Relaxed structures: SnS2 on GaGeTe

In the stack, the two sheets are strained by up to about 3% to share a cell.

The stack (Ga6Ge6S8Sn4Te6), relaxed in r2SCAN+rVV10:
30
Lattice="7.1643 0 0 3.5822 6.2045 0 0 0 28.7446" pbc="T T F"
Te 5.97 2.067 7.035
Te 9.552 4.137 7.036
Te 5.969 6.204 7.036
Ga 4.773 0 8.265
Ga 1.194 2.069 8.265
Ga 4.776 4.134 8.265
Ge 8.358 2.068 10.702
Ge 4.777 4.135 10.702
Ge 8.357 6.204 10.701
Ge 3.581 2.067 11.481
Ge 7.165 4.136 11.477
Ge 3.581 6.204 11.477
Ga 3.579 2.068 13.916
Ga 7.166 4.138 13.906
Ga 3.581 6.202 13.912
Te 5.975 2.078 15.126
Te 9.544 4.136 15.141
Te 5.972 6.194 15.136
S 2.101 1.219 18.784
S 5.681 1.19 18.79
S 3.908 4.31 18.78
S 7.473 4.307 18.774
Sn 0.311 0.17 20.28
Sn 3.891 0.169 20.277
Sn 2.101 3.275 20.272
Sn 5.684 3.272 20.274
S 3.893 2.241 21.766
S 7.471 2.241 21.767
S 5.687 5.345 21.768
S 9.266 5.333 21.767
